Relaxed structures from a DFT study of the I2 stacking fault on (0001) in GaN (P63mc)

They can include metastable forms and reference structures, such as a clean host or a free molecule. Learned potentials proposed many of the starting structures, and made any amorphous part.

The alloy (72 Ga and 72 N atoms), relaxed in r2SCAN:
144
Lattice="9.551 -5.5143 0 0 11.0286 0 -1.5918 -0.9191 15.5636" pbc="T T T"
Ga 4.775 -2.757 0.335
Ga 7.959 -2.757 0.335
Ga 0 0 0.335
Ga 3.183 0 0.335
Ga 6.367 0 0.335
Ga 1.591 2.757 0.335
Ga 4.775 2.757 0.335
Ga 7.959 2.757 0.335
Ga 0 5.514 0.335
Ga 3.183 5.514 0.335
Ga 6.367 5.514 0.335
Ga 1.591 8.271 0.335
N 4.776 -2.757 2.288
N 7.96 -2.757 2.288
N 0.001 0 2.288
N 3.184 0 2.288
N 6.368 0 2.288
N 1.592 2.758 2.288
N 4.776 2.758 2.288
N 7.96 2.758 2.288
N 0.001 5.515 2.288
N 3.184 5.515 2.288
N 6.368 5.515 2.288
N 1.592 8.272 2.288
Ga 7.96 -4.595 2.932
Ga 3.184 -1.838 2.932
Ga 6.368 -1.838 2.932
Ga 1.592 0.919 2.932
Ga 4.776 0.919 2.932
Ga 7.96 0.919 2.932
Ga 0 3.676 2.932
Ga 3.184 3.676 2.932
Ga 6.368 3.676 2.932
Ga 1.592 6.434 2.932
Ga 4.776 6.434 2.932
Ga 0 9.191 2.932
N 7.959 -4.596 4.883
N 3.183 -1.838 4.883
N 6.367 -1.838 4.883
N 1.591 0.919 4.883
N 4.775 0.919 4.883
N 7.959 0.919 4.883
N -0.001 3.676 4.883
N 3.183 3.676 4.883
N 6.367 3.676 4.883
N 1.591 6.433 4.883
N 4.775 6.433 4.883
N -0.001 9.19 4.883
Ga 4.775 -2.757 5.525
Ga 7.959 -2.757 5.525
Ga 0 0 5.525
Ga 3.183 0 5.525
Ga 6.367 0 5.525
Ga 1.591 2.757 5.525
Ga 4.775 2.757 5.525
Ga 7.959 2.757 5.525
Ga 0 5.514 5.525
Ga 3.183 5.514 5.525
Ga 6.367 5.514 5.525
Ga 1.591 8.271 5.525
N 4.776 -2.757 7.476
N 7.959 -2.757 7.476
N 0 0 7.476
N 3.184 0 7.476
N 6.367 0 7.476
N 1.592 2.757 7.476
N 4.776 2.757 7.476
N 7.959 2.757 7.476
N 0 5.514 7.476
N 3.184 5.514 7.476
N 6.367 5.514 7.476
N 1.592 8.271 7.476
Ga 7.959 -4.595 8.118
Ga 3.184 -1.838 8.118
Ga 6.367 -1.838 8.118
Ga 1.592 0.919 8.118
Ga 4.775 0.919 8.118
Ga 7.959 0.919 8.118
Ga 0 3.676 8.118
Ga 3.184 3.676 8.118
Ga 6.367 3.676 8.118
Ga 1.592 6.433 8.118
Ga 4.775 6.433 8.118
Ga 0 9.19 8.118
N 7.959 -4.595 10.069
N 3.184 -1.838 10.069
N 6.367 -1.838 10.069
N 1.592 0.919 10.069
N 4.776 0.919 10.069
N 7.959 0.919 10.069
N 0 3.676 10.069
N 3.184 3.676 10.069
N 6.367 3.676 10.069
N 1.592 6.433 10.069
N 4.776 6.433 10.069
N 0 9.191 10.069
Ga 4.776 -2.757 10.711
Ga 7.959 -2.757 10.711
Ga 0 0 10.711
Ga 3.184 0 10.711
Ga 6.367 0 10.711
Ga 1.592 2.757 10.711
Ga 4.776 2.757 10.711
Ga 7.959 2.757 10.711
Ga 0 5.514 10.711
Ga 3.184 5.514 10.711
Ga 6.367 5.514 10.711
Ga 1.592 8.271 10.711
N 4.776 -2.757 12.662
N 7.96 -2.757 12.662
N 0 0 12.662
N 3.184 0 12.662
N 6.368 0 12.662
N 1.592 2.757 12.662
N 4.776 2.757 12.662
N 7.96 2.757 12.662
N 0 5.515 12.662
N 3.184 5.515 12.662
N 6.368 5.515 12.662
N 1.592 8.272 12.662
Ga 7.96 -4.595 13.302
Ga 3.184 -1.838 13.302
Ga 6.368 -1.838 13.302
Ga 1.592 0.919 13.302
Ga 4.776 0.919 13.302
Ga 7.96 0.919 13.302
Ga 0 3.676 13.302
Ga 3.184 3.676 13.302
Ga 6.368 3.676 13.302
Ga 1.592 6.434 13.302
Ga 4.776 6.434 13.302
Ga 0 9.191 13.302
N 7.959 -4.596 15.256
N 3.183 -1.838 15.256
N 6.367 -1.838 15.256
N 1.591 0.919 15.256
N 4.775 0.919 15.256
N 7.959 0.919 15.256
N -0.001 3.676 15.256
N 3.183 3.676 15.256
N 6.367 3.676 15.256
N 1.591 6.433 15.256
N 4.775 6.433 15.256
N -0.001 9.19 15.256
